Relaxed crystal structures

Mn3OF5 (C2/m), relaxed in r2SCAN:
{"group": "C2/m", "cell": {"a": 9.169, "b": 7.014, "c": 7.406, "beta": 111.59}, "sites": [["Mn", "2a", 0, 0, 0], ["Mn", "2c", 0, 0, 0.5], ["Mn", "4i", 0.3415, 0, 0.8234], ["Mn", "4i", 0.3552, 0, 0.3461], ["O", "4i", 0.4319, 0, 0.6157], ["F", "4g", 0, 0.2948, 0], ["F", "4i", 0.1275, 0, 0.3102], ["F", "4i", 0.2529, 0, 0.0564], ["F", "8j", 0.1614, 0.1928, 0.6832]]}

Mn5CrO8 (C2/m), relaxed in r2SCAN:
{"group": "C2/m", "cell": {"a": 10.692, "b": 5.799, "c": 5.826, "beta": 122.1}, "sites": [["Mn", "2a", 0, 0, 0], ["Mn", "4f", 0.25, 0.25, 0.5], ["Mn", "4i", 0.3717, 0, 0.1138], ["Cr", "2c", 0, 0, 0.5], ["O", "4i", 0.2241, 0, 0.7006], ["O", "4i", 0.2501, 0, 0.2841], ["O", "8j", 0.0053, 0.2245, 0.248]]}

Mn3OF5 (Cmmm), relaxed in r2SCAN:
{"group": "Cmmm", "cell": {"a": 6.674, "b": 7.028, "c": 9.453}, "sites": [["Mn", "4k", 0, 0, 0.1454], ["Mn", "2d", 0, 0, 0.5], ["Mn", "2b", 0.5, 0, 0], ["Mn", "4l", 0, 0.5, 0.3296], ["O", "4g", 0.1872, 0, 0], ["F", "8o", 0.1861, 0, 0.317], ["F", "8n", 0, 0.3027, 0.169], ["F", "4j", 0, 0.3013, 0.5]]}
